Relaxed structures: amorphous SiO2/HfO2 with an oxide layer of 75% Nd and 25% Nb

Each slab has the added oxide between SiO2 below and HfO2 above. Learned potentials melted, quenched and relaxed it. DFT then relaxed only its middle, for up to 12 steps.

A slab (Hf24Nb2Nd6O110Si24), relaxed in r2SCAN:
166
Lattice="10.5 0 0 0 10.5 0 0 0 29" pbc="T T F"
O 1.223 1.496 5.05
O 0.797 4.043 5.043
O 8.543 4.627 5.019
O 10.306 6.548 5.041
O 3.434 2.932 5.334
O 5.775 4.204 5.279
O 0.224 9.252 5.378
Si 10.056 5 5.523
Si 1.808 2.898 5.659
Si 1.114 0.074 5.831
Si 7.151 4.893 5.843
O 6.842 6.506 5.875
O 2.092 7.518 5.871
Si 0.482 7.724 5.923
O 2.669 10.062 5.884
Si 4.738 3.371 6.237
O 4.549 8.046 6.181
Si 3.081 8.616 6.519
Si 5.918 7.465 6.812
O 5.706 2.26 7.007
O 0.391 0.531 7.199
O 10.038 4.964 7.154
O 1.788 3.089 7.296
O 7.397 4.171 7.289
O 6.677 8.809 7.293
O 8.363 1.619 7.384
O 4.088 4.281 7.433
O 0.072 7.45 7.498
Si 7.131 2.637 7.774
Si 9.507 0.617 8.007
O 5.611 6.534 8.104
O 2.691 8.867 8.084
O 8.942 9.605 8.111
Si 2.647 4.184 8.168
O 1.87 5.605 8.158
Si 0.286 5.98 8.179
Si 7.537 9.067 8.639
O 6.77 2.456 9.323
Si 6.462 6.422 9.498
O 7.478 7.718 9.517
O 9.62 1.042 9.568
O 10.126 6.051 9.629
Si 2.816 9.536 9.584
O 6.922 10.201 9.593
O 3.022 3.796 9.702
O 7.535 5.221 9.665
O 4.372 9.961 9.689
O 9.553 3.595 9.821
O 1.961 0.43 9.9
Si 9.018 5.071 10.294
Si 9.455 2.223 10.636
O 5.35 6.289 10.61
Si 5.692 9.996 10.603
Si 6.485 2.317 10.881
O 2.459 8.574 10.879
Si 3.677 3.607 11.175
Si 1.702 1.193 11.336
O 5.315 3.382 11.259
O 5.778 0.932 11.437
O 8.024 2.323 11.525
O 0.281 1.998 11.571
O 2.852 2.287 11.716
O 5.711 8.902 11.752
O 8.985 5.153 11.868
O 3.349 4.759 12.259
O 1.792 0.083 12.493
Nd 4.618 6.783 12.547
Si 2.138 8.988 12.486
O 0.974 8.159 13.165
O 3.539 8.788 13.312
O 7.798 10.357 13.64
O 6.703 6.493 13.693
Nd 5.394 10.226 13.661
Nd 8.429 4.634 13.893
Nd 2.047 4.035 14.143
O 4.271 1.712 14.164
O 0.172 5.205 14.291
O 2.81 6.276 14.803
O 6.519 3.553 15.014
Nd 0.594 7.274 15.149
Si 6.864 7.099 15.171
O 9.251 1.508 15.437
O 6.684 8.692 15.415
Nb 8.166 10.488 15.374
Nb 5.229 2.413 15.552
O 6.291 0.78 15.674
O 8.361 6.505 15.667
O 3.773 3.912 15.797
O 9.424 9.132 15.908
O 5.767 6.457 16.144
O 1.426 2.779 16.217
O 9.175 4.154 16.213
Hf 3.87 5.9 16.417
Si 8.864 5.538 16.95
Hf 10.041 2.504 16.992
O 1.055 8.626 17.42
O 4.799 2.295 17.539
O 2.164 5.354 17.515
O 10.178 6.185 17.592
Hf 2.696 3.383 17.727
O 7.948 10.37 17.735
O 3.993 7.42 17.825
O 7.589 5.265 17.932
O 0.124 0.759 17.961
Nd 6.125 8.756 17.955
Hf 9.667 9.271 18.015
O 4.166 10.053 18.031
O 8.018 2.512 18.063
O 4.573 4.748 18.119
Hf 6.317 3.54 18.464
Hf 2.62 8.759 18.542
O 0.698 3.419 18.625
O 8.349 7.865 18.652
O 2.733 2.002 19.258
Hf 0.89 5.487 19.294
Hf 4.407 0.851 19.538
Hf 7.921 1.018 19.574
Hf 4.163 6.096 19.606
Hf 7.727 6.288 19.718
O 2.297 7.135 19.684
O 5.882 7.213 19.651
Hf 0.702 1.434 19.776
O 6.085 2.088 19.799
O 2.646 4.628 20.044
O 9.624 10.021 19.97
O 6.135 10.083 19.962
O 6.212 4.746 20.084
O 9.528 5.232 20.053
O 2.535 10.065 20.065
O 9.465 2.134 20.209
O 0.817 0.676 21.701
O 4.324 0.673 21.696
O 7.829 0.673 21.696
O 0.827 5.929 21.71
O 4.333 5.928 21.701
O 7.828 5.926 21.705
O 0.825 3.402 21.899
O 4.328 3.4 21.887
O 7.827 3.398 21.896
O 0.823 8.648 21.902
O 4.324 8.648 21.895
O 7.827 8.645 21.897
Hf 2.578 4.519 22.185
Hf 6.078 4.517 22.184
Hf 9.575 4.518 22.191
Hf 2.574 9.765 22.184
Hf 6.076 9.762 22.178
Hf 9.573 9.765 22.185
Hf 0.824 1.93 23.285
Hf 4.326 1.93 23.278
Hf 7.824 1.925 23.282
Hf 0.825 7.181 23.295
Hf 4.327 7.179 23.288
Hf 7.825 7.178 23.292
O 6.076 0.634 23.648
O 2.573 0.638 23.652
O 9.571 0.635 23.659
O 2.579 3.078 23.707
O 6.073 3.076 23.708
O 9.573 3.077 23.715
O 2.584 5.887 23.66
O 6.077 5.884 23.661
O 9.574 5.886 23.667
O 2.575 8.33 23.715
O 6.075 8.328 23.711
O 9.573 8.329 23.72

A slab (Hf24Nb2Nd6O110Si24), relaxed in r2SCAN:
166
Lattice="10.5 0 0 0 10.5 0 0 0 30" pbc="T T F"
O 4.267 8.167 5.497
O 4.216 2.88 5.625
O 5.078 5.465 5.55
O 3.462 0.288 5.739
O 9.48 2.924 5.937
O 1.594 2.156 6.019
O 6.843 3.628 5.989
O 1.657 8.867 6.136
Si 5.261 3.991 6.25
Si 5.203 6.975 6.176
Si 3.259 9.254 6.247
Si 3.172 1.799 6.296
O 6.788 7.422 6.278
O 10.28 0.239 6.372
O 8.656 5.58 6.459
O 9.494 8.159 6.508
Si 0.085 1.847 6.568
Si 8.335 3.964 6.563
Si 8.275 7.118 6.94
Si 0.212 9.227 6.859
O 4.516 6.729 7.615
O 3.715 9.208 7.817
O 3.427 1.845 7.907
O 4.916 3.97 7.862
O 8.313 3.641 8.144
O 0.013 2.103 8.169
O 0.502 9.185 8.477
O 8.092 7.309 8.56
Si 3.869 7.798 8.615
Si 4.4 2.756 8.835
Si 9.313 2.744 9.038
O 2.362 7.375 9.043
O 5.733 1.923 9.23
O 8.385 1.554 9.591
Si 1.006 8.11 9.557
O 10.308 7.068 9.922
O 4.785 7.951 9.926
Si 8.683 7.223 10.04
O 10 3.724 10.147
O 3.605 3.16 10.189
Si 6.941 1.652 10.335
O 8.257 8.58 10.782
O 1.288 9.115 10.776
O 7.924 6.031 10.852
O 6.917 0.258 11.182
O 7.08 2.847 11.423
Si 4.48 7.68 11.471
O 1.365 2.669 11.64
Si 0.212 3.836 11.602
Si 2.997 2.819 11.674
O 3.329 6.577 11.677
Si 8.047 9.777 11.837
O 1.042 5.198 12.013
O 9.581 10.366 12.004
Si 0.504 9.568 12.107
O 3.657 1.398 12.174
O 5.836 7.11 12.212
O 3.98 9.099 12.179
Si 7.277 6.255 12.347
O 3.295 4.109 12.637
O 9.461 3.584 12.653
Si 2.527 5.565 12.695
Si 7.776 3.355 12.811
O 1.592 10.489 12.844
O 0.35 8.187 12.917
Si 3.222 10.476 12.863
O 7.021 4.806 13.039
O 8.434 6.962 13.208
O 7.484 9.306 13.268
O 7.672 2.447 14.103
O 2.616 6.34 14.106
Nb 10.037 7.297 14.38
O 3.552 10.199 14.401
O 10.444 5.6 14.638
Nd 4.344 8.061 14.576
Si 7.254 8.57 14.753
O 6.432 7.108 14.915
O 1.786 1.822 15.27
O 4.944 3.011 15.3
Nd 10.051 3.055 15.32
O 6.194 9.6 15.407
O 8.675 8.301 15.494
O 0.767 7.927 15.748
Nd 6.635 1.308 15.951
O 1.584 4.165 16.002
Nb 3.205 2.888 16.098
Nd 6.344 5.11 16.237
Nd 1.816 10.153 16.221
O 8.966 1.266 16.29
O 8.484 4.364 16.33
Hf 1.873 6.084 16.397
O 3.295 7.953 16.5
O 3.833 4.857 16.602
O 3.809 1.103 16.665
O 0.186 6.041 17.745
Nd 9.25 8.143 17.936
O 0.16 10.092 17.875
O 10.438 2.885 18.01
O 7.818 6.184 18.052
O 7.861 10.056 18.112
O 7.843 2.79 18.242
O 2.7 2.892 18.177
O 5.196 2.91 18.226
O 5.236 6.349 18.154
Hf 9.227 1.127 18.34
Hf 9.148 4.534 18.329
O 2.639 6.317 18.334
O 5.172 9.851 18.282
O 2.696 9.872 18.351
Hf 4.012 8.135 18.583
Hf 4.052 1.077 18.694
Hf 4.027 4.642 18.684
Hf 1.251 2.872 19.703
O 0.242 8.085 19.706
Hf 6.673 9.841 19.743
Hf 6.615 2.86 19.807
Hf 1.228 6.326 19.78
Hf 6.664 6.402 19.751
Hf 1.254 9.866 19.759
O 0.19 1.132 19.908
O 0.144 4.607 19.909
O 5.466 8.075 20.001
O 5.517 1.116 20.065
O 8.019 4.606 20.144
O 5.49 4.659 20.065
O 7.981 8.102 20.107
O 8.026 1.103 20.193
O 2.697 1.167 20.21
O 2.686 4.574 20.216
O 2.744 8.1 20.203
O 1.59 2.861 21.864
O 6.838 2.863 21.864
O 1.59 6.363 21.862
O 6.841 6.358 21.862
O 1.591 9.864 21.863
O 6.84 9.861 21.863
O 4.118 2.865 22.063
O 9.368 2.857 22.064
O 4.119 6.363 22.061
O 9.369 6.36 22.06
O 4.118 9.863 22.064
O 9.37 9.86 22.062
Hf 3.008 1.114 22.347
Hf 8.257 1.108 22.349
Hf 3.007 4.614 22.348
Hf 8.258 4.609 22.347
Hf 3.008 8.112 22.348
Hf 8.259 8.111 22.347
Hf 0.343 6.359 23.449
Hf 5.596 6.361 23.449
Hf 5.593 9.861 23.45
Hf 0.344 2.857 23.45
Hf 5.593 2.863 23.451
Hf 0.346 9.858 23.45
O 1.642 1.11 23.82
O 6.888 1.11 23.819
O 1.642 4.612 23.821
O 6.892 4.614 23.822
O 1.642 8.11 23.82
O 6.89 8.114 23.819
O 4.448 1.115 23.876
O 9.7 1.108 23.875
O 4.451 4.615 23.874
O 9.701 4.609 23.872
O 4.45 8.111 23.874
O 9.7 8.109 23.874

A slab (Hf24Nb2Nd6O110Si24), relaxed in r2SCAN:
166
Lattice="10.5 0 0 0 10.5 0 0 0 30" pbc="T T F"
O 6.141 0.869 5.347
O 5.346 5.989 5.525
O 4.824 8.987 5.468
O 8.602 1.873 5.633
O 6.362 3.542 5.573
O 3.577 0.885 5.967
Si 7.016 2.098 5.973
Si 4.957 0.007 6.075
O 0.947 1.643 6.107
O 10.083 3.88 6.096
Si 5.143 7.518 6.135
O 1.465 5.712 6.201
O 9.335 6.486 6.157
Si 9.977 2.309 6.442
Si 5.979 4.816 6.503
O 6.708 7.78 6.615
Si 10.425 5.354 6.653
Si 2.174 0.802 6.787
O 1.809 9.721 6.759
Si 7.979 6.825 7.033
O 3.753 7.246 6.998
O 7.331 5.355 7.222
Si 2.366 6.455 7.352
O 6.782 2.084 7.586
O 5.356 10.391 7.672
O 5.014 4.557 7.784
O 1.222 7.476 7.897
O 9.706 1.882 7.989
Si 1.21 9.049 8.107
O 10.347 5.186 8.268
Si 6.513 0.741 8.443
O 2.41 1.189 8.384
O 8.545 7.534 8.353
O 10.334 9.829 8.382
O 2.702 5.34 8.479
O 7.905 10.429 8.462
Si 9.359 0.531 8.823
Si 4.13 4.897 9.1
O 2.12 9.431 9.46
Si 2.339 0.522 9.834
O 6.061 1.333 9.871
O 4.154 3.389 9.866
Si 10.264 5.094 9.871
Si 8.302 7.319 9.961
O 4.541 6.052 10.088
O 9.335 1.04 10.35
O 8.852 5.79 10.317
O 6.798 7.635 10.331
O 10.337 3.559 10.402
O 3.769 0.716 10.528
Si 4.754 2.046 10.55
O 0.989 5.939 10.549
O 1.302 1.297 10.783
O 9.208 8.307 10.914
Nd 4.768 8.015 10.985
Si 10.384 2.061 11.067
Si 1.461 6.63 11.929
O 2.519 7.85 11.868
O 5.091 2.316 12.106
Si 9.373 8.104 12.53
O 10.075 2.234 12.622
O 0.158 7.144 12.736
O 2.056 5.508 12.943
O 6.963 0.796 13.245
O 8.111 7.244 13.177
Si 5.425 1.217 13.279
O 4.998 7.43 13.268
O 4.388 10.492 13.273
O 9.629 9.439 13.364
Nd 3.034 8.883 13.942
Nd 9.31 3.717 14.004
Hf 6.544 6.924 14.279
Si 1.69 5.519 14.536
O 6.836 4.814 14.563
Nd 8.342 0.011 14.749
O 5.286 2.114 14.711
O 0.156 5.156 14.832
O 2.634 4.262 15.026
O 6.697 8.845 15.072
O 2.061 6.976 15.213
O 7.918 2.392 15.463
Nb 6.193 3.435 15.663
O 1.687 10.133 15.707
O 10.465 2.232 15.85
O 4.133 8.698 16.074
Si 5.719 8.543 16.38
Si 2.988 3.817 16.526
O 6.09 6.933 16.472
O 4.628 3.992 16.684
Nb 1.05 0.972 16.808
O 2.495 2.291 16.891
O 9.426 0.396 17.092
Nd 2.237 8.12 17.209
Hf 8.91 2.558 17.315
O 7.061 3.618 17.397
O 2.359 4.977 17.469
O 6.119 9.636 17.473
O 9.65 4.303 17.782
O 0.994 9.916 18.226
Nd 6.086 5.386 18.646
O 0.299 1.867 18.735
O 4.12 6.968 18.873
O 4.861 1.413 18.96
O 8.032 1.514 18.977
O 1.002 6.853 19.016
O 8.187 6.439 19.131
Hf 9.745 0.015 19.188
Hf 6.34 0.117 19.158
Hf 2.728 5.463 19.342
O 8.057 9.369 19.304
Hf 9.935 5.368 19.384
O 4.129 4.179 19.623
O 1.242 4.358 20.045
O 6.465 3.776 20.343
O 5.747 9.268 20.433
Hf 4.629 2.484 20.534
O 2.745 9.023 20.466
Hf 0.861 2.523 20.608
O 9.458 3.834 20.616
Hf 8.06 7.805 20.596
O 10.028 9.105 20.64
Hf 7.926 2.603 20.741
Hf 4.409 7.916 20.693
Hf 1.118 7.996 20.747
O 2.707 1.782 21.027
O 6.248 6.742 21.032
O 9.758 1.238 21.082
O 6.313 1.276 21.154
O 2.731 6.503 21.184
O 9.763 6.61 21.157
O 0.993 2.503 22.793
O 4.487 2.506 22.791
O 7.995 2.502 22.79
O 0.992 7.752 22.788
O 4.487 7.755 22.788
O 7.995 7.753 22.785
O 0.998 5.225 22.983
O 4.495 5.229 22.982
O 7.997 5.227 22.977
O 0.996 10.476 22.982
O 4.495 10.48 22.982
O 7.996 10.478 22.983
Hf 2.745 1.097 23.275
Hf 6.246 1.095 23.274
Hf 9.747 1.094 23.275
Hf 2.745 6.346 23.274
Hf 6.247 6.344 23.269
Hf 9.748 6.344 23.27
Hf 0.996 3.759 24.377
Hf 4.495 3.762 24.374
Hf 7.997 3.761 24.37
Hf 0.995 9.008 24.372
Hf 4.494 9.011 24.372
Hf 7.996 9.007 24.37
O 2.744 2.47 24.747
O 6.245 2.47 24.742
O 9.746 2.467 24.745
O 2.743 7.719 24.743
O 6.245 7.718 24.737
O 9.745 7.716 24.74
O 2.748 4.912 24.804
O 6.248 4.91 24.797
O 9.745 4.91 24.799
O 2.746 10.161 24.801
O 6.245 10.159 24.8
O 9.746 10.157 24.802

A slab (Hf24Nb2Nd6O110Si24), relaxed in r2SCAN:
166
Lattice="10.5 0 0 0 10.5 0 0 0 30" pbc="T T F"
O 1.266 4.502 5.457
O 9.204 5.132 5.634
O 0.423 7.21 5.566
O 2.024 1.841 5.783
O 6.231 4.824 5.822
O 7.524 7.031 5.891
O 1.295 9.807 5.851
Si 0.225 5.643 6.022
O 9.134 9.117 6.006
O 6.347 9.361 5.972
O 3.734 3.728 6.166
Si 7.704 5.474 6.229
Si 2.143 3.384 6.286
Si 0.193 8.676 6.291
O 3.873 10.435 6.375
Si 2.305 0.413 6.516
Si 7.675 8.526 6.453
Si 4.957 4.532 6.851
Si 5.14 9.681 7.048
O 4.251 5.845 7.489
O 0.579 5.734 7.616
O 1.551 3.405 7.828
O 7.866 5.01 7.777
O 4.654 8.32 7.787
O 0.396 8.59 7.882
O 2.048 0.667 8.1
O 5.615 3.677 8.068
O 7.579 8.41 8.078
O 5.914 10.472 8.249
O 7.849 2.363 8.517
Si 7.139 3.821 8.597
Si 4.088 7.032 8.577
Si 1.022 4.642 8.74
O 2.556 7.418 8.927
Si 7.001 9.549 9.072
Si 1.189 8.236 9.23
O 8.189 0.016 9.607
Si 2.137 0.573 9.703
O 10.181 4.692 9.677
O 2.185 4.741 9.884
O 4.9 6.662 9.876
Si 7.9 1.564 10.004
O 1.832 9.503 10.036
O 3.573 1.299 10.075
O 7.069 4.359 10.123
O 0.11 7.381 10.087
O 6.406 8.772 10.369
O 0.901 1.261 10.461
O 6.344 1.518 10.606
Si 10.169 5.962 10.736
O 9.068 2.104 11.039
Si 5.613 7.521 11.016
Si 4.796 1.523 11.149
O 8.73 5.96 11.42
Si 1.947 4.639 11.521
Si 7.341 5.16 11.492
Si 0.108 1.95 11.701
O 0.724 5.645 11.897
O 6.361 6.397 11.864
O 4.665 2.911 12.012
O 1.283 3.163 11.987
O 4.554 8.178 12.045
O 4.348 0.34 12.176
O 3.232 5.129 12.296
O 7.14 4.088 12.676
Si 4.602 9.493 12.989
O 0.072 1.323 13.183
Si 5.736 3.371 13.213
O 6.219 1.926 13.762
O 1.074 7.503 13.777
O 8.545 8.031 13.762
O 5.954 9.743 13.816
O 3.388 9.108 13.963
Nd 3.337 6.372 14.119
O 5.162 4.461 14.266
Nd 2.288 2.294 14.362
O 1.87 4.485 14.69
O 5.707 7.118 14.81
Nb 10.171 7.358 14.828
Nb 7.099 8.441 14.831
O 9.292 5.438 14.976
Nd 9.866 0.597 15.303
O 1.832 0.141 15.381
Si 3.136 9.654 15.543
Hf 6.018 1.142 15.579
O 4.208 2.2 15.592
Nd 6.913 5.19 15.711
O 7.567 10.187 15.714
O 7.541 2.7 16.03
Hf 0.356 4.591 15.961
O 10.223 8.896 15.964
O 0.491 2.511 16.119
O 4.519 10.242 16.149
O 0.789 6.487 16.182
O 7.764 7.467 16.328
O 2.991 8.208 16.316
O 1.985 4.035 17.614
O 9.528 4.07 17.708
O 6.18 1.297 17.761
Nd 4.063 2.658 17.84
O 6.089 4.019 17.751
O 9.447 1.346 17.856
O 5.911 6.492 17.853
Nd 0.955 7.941 17.917
O 2.174 1.311 18.036
O 2.71 6.386 18.013
Hf 7.743 2.773 18.056
Hf 4.189 7.713 18.056
Hf 0.639 2.633 18.207
O 9.344 6.865 18.292
Hf 7.52 7.774 18.345
O 5.705 8.948 18.674
O 2.976 8.995 18.926
O 7.992 9.52 19.199
O 0.49 9.613 19.385
Hf 6.084 0.195 19.473
Hf 2.378 5.214 19.546
Hf 5.86 5.216 19.532
Hf 9.495 5.325 19.547
Hf 2.282 0.151 19.621
Hf 9.45 0.271 19.592
O 4.131 4.106 19.645
O 7.757 4.182 19.628
O 0.633 4.072 19.747
O 4.247 1.078 19.874
O 7.673 1.502 19.965
O 0.788 6.612 20.018
O 4.291 6.692 19.977
O 7.496 6.691 20.039
O 0.613 1.543 20.064
O 2.431 0.257 21.675
O 5.938 0.254 21.68
O 9.428 0.257 21.678
O 2.436 5.511 21.675
O 5.94 5.503 21.678
O 9.436 5.506 21.675
O 2.437 2.782 21.877
O 5.937 2.778 21.884
O 9.434 2.782 21.879
O 2.434 8.034 21.861
O 5.933 8.028 21.869
O 9.431 8.031 21.865
Hf 0.683 1.667 22.164
Hf 4.184 1.667 22.171
Hf 7.685 1.665 22.172
Hf 0.683 6.917 22.153
Hf 4.182 6.915 22.159
Hf 7.683 6.912 22.159
Hf 5.938 4.25 23.265
Hf 2.437 4.253 23.261
Hf 9.438 4.253 23.263
Hf 2.433 9.498 23.254
Hf 5.934 9.495 23.259
Hf 9.432 9.496 23.257
O 0.679 0.287 23.629
O 4.179 0.286 23.633
O 7.682 0.284 23.639
O 0.685 5.542 23.626
O 4.184 5.541 23.631
O 7.688 5.54 23.633
O 0.687 3.101 23.692
O 4.186 3.101 23.697
O 7.688 3.099 23.7
O 0.684 8.346 23.681
O 4.181 8.346 23.685
O 7.683 8.344 23.685

A slab (Hf24Nb2Nd6O110Si24), relaxed in r2SCAN:
166
Lattice="10.5 0 0 0 10.5 0 0 0 30" pbc="T T F"
O 4.432 2.27 5.427
O 1.666 3.479 5.544
O 6.175 0.134 5.713
O 7.003 2.709 5.845
O 9.395 3.806 5.771
O 8.606 9.774 6.096
Si 5.783 1.675 6.154
Si 3.135 2.977 6.16
O 7.207 5.324 6.387
O 6.801 7.912 6.369
O 0.163 8.031 6.419
Si 0.353 3.848 6.495
Si 7.929 3.869 6.498
Si 7.053 9.508 6.539
O 0.58 0.2 6.653
O 3.737 4.37 6.725
Si 10.016 9.482 6.836
O 2.503 6.864 6.872
O 0.433 5.36 7.112
O 2.725 1.775 7.166
Si 6.63 6.561 7.274
Si 0.928 6.899 7.325
Si 3.577 5.791 7.471
O 0.365 2.667 7.642
O 5.041 6.431 7.563
Si 1.262 1.297 7.655
O 5.627 1.62 7.789
O 8.175 3.65 8.084
O 6.676 9.743 8.112
O 9.646 9.429 8.404
O 7.392 6.573 8.719
Si 6.426 0.661 8.846
O 2.892 5.455 8.902
O 0.65 7.372 8.88
O 1.536 0.612 9.084
O 7.923 1.244 9.109
Si 7.979 2.846 9.487
Si 10.261 8.512 9.59
O 5.567 0.307 10.136
O 6.53 3.208 10.247
Si 8.065 6.642 10.2
O 9.211 5.488 10.332
O 1.147 4.238 10.426
Si 2.63 4.911 10.394
O 8.976 7.997 10.385
O 9.256 2.99 10.463
Si 1.567 0.143 10.601
O 0.802 9.222 10.618
O 3.878 3.881 10.684
Si 10.097 4.298 10.979
O 3.1 0.101 11.076
Si 5.291 3.377 11.322
Si 4.631 0.431 11.41
O 6.989 6.711 11.355
O 2.627 6.109 11.501
O 0.772 1.058 11.675
O 4.904 1.912 12.025
O 5.739 4.294 12.543
O 5.058 9.793 12.493
O 10.179 4.351 12.587
O 9.407 9.321 12.786
Nb 10.214 0.381 13.115
Si 2.71 6.513 13.069
Nd 7.371 7.868 13.224
O 3.015 8.131 13.201
O 8.927 1.702 13.519
Si 4.09 9.233 13.711
O 3.852 5.651 13.772
O 1.309 6.3 13.87
Si 5.33 4.991 13.971
O 8.971 6.546 14.157
O 6.386 6.123 14.356
Nb 10.426 4.893 14.457
O 0.795 10.336 14.472
O 3.501 10.458 14.544
O 5.262 8.494 14.589
Nd 10.443 8.098 14.924
Si 8.607 2.233 15.03
O 8.688 3.833 15.096
O 5.332 3.916 15.143
O 0.834 3.546 15.193
Nd 4.895 1.742 15.305
O 8.399 9.207 15.265
O 7.185 1.654 15.522
O 9.563 1.426 16.093
O 10.136 5.747 16.222
Si 5.286 8.71 16.23
Nd 7.723 5.75 16.253
O 5.89 10.206 16.485
Nd 1.993 0.027 16.634
O 3.73 8.539 16.725
Hf 7.976 10.485 16.658
O 3.283 1.955 16.78
O 6.394 7.733 16.873
O 0.288 8.876 17.016
Nd 10.385 3.359 17.549
O 8.085 4.178 18.075
O 1.9 4.202 18.261
O 8.296 9.305 18.323
O 8.16 1.39 18.38
O 1.309 1.545 18.401
O 5.009 3.929 18.503
O 8.453 6.789 18.505
O 5.199 1.461 18.555
Hf 3.282 2.773 18.65
O 4.983 6.62 18.632
O 1.431 6.868 18.577
Hf 3.27 7.818 18.678
Hf 10.165 7.992 18.708
Hf 6.731 2.853 18.898
O 2.232 9.539 18.919
Hf 6.634 8.025 19.008
O 4.821 9.081 19.161
O 10.225 4.322 19.775
Hf 8.528 0.235 20.031
Hf 1.504 5.337 19.985
Hf 8.533 5.373 20.024
O 10.246 9.534 19.979
Hf 5.154 0.274 20.119
Hf 1.308 0.427 20.065
Hf 4.945 5.279 20.109
O 3.24 1.349 20.402
O 3.225 4.182 20.361
O 6.797 4.237 20.364
O 6.869 9.562 20.366
O 3.214 6.796 20.512
O 10.174 6.771 20.515
O 10.13 1.497 20.583
O 6.789 1.58 20.573
O 6.757 6.759 20.55
O 1.479 0.352 22.195
O 4.98 0.356 22.194
O 8.486 0.352 22.195
O 1.478 5.602 22.195
O 4.977 5.605 22.194
O 8.486 5.604 22.195
O 1.478 2.881 22.391
O 4.975 2.883 22.387
O 8.476 2.881 22.392
O 1.475 8.13 22.394
O 4.975 8.132 22.391
O 8.472 8.13 22.393
Hf 3.226 1.769 22.678
Hf 6.725 1.771 22.679
Hf 10.227 1.768 22.678
Hf 3.224 7.02 22.68
Hf 6.723 7.019 22.681
Hf 10.224 7.018 22.681
Hf 1.478 4.354 23.78
Hf 4.976 4.355 23.778
Hf 8.479 4.354 23.779
Hf 1.476 9.605 23.78
Hf 4.976 9.605 23.779
Hf 8.476 9.604 23.78
O 6.728 0.399 24.149
O 3.225 0.4 24.151
O 10.228 0.398 24.152
O 3.228 3.208 24.204
O 6.724 3.209 24.204
O 10.227 3.208 24.202
O 6.727 5.648 24.15
O 10.228 5.649 24.155
O 3.226 5.65 24.152
O 3.226 8.46 24.205
O 6.721 8.458 24.207
O 10.223 8.458 24.205
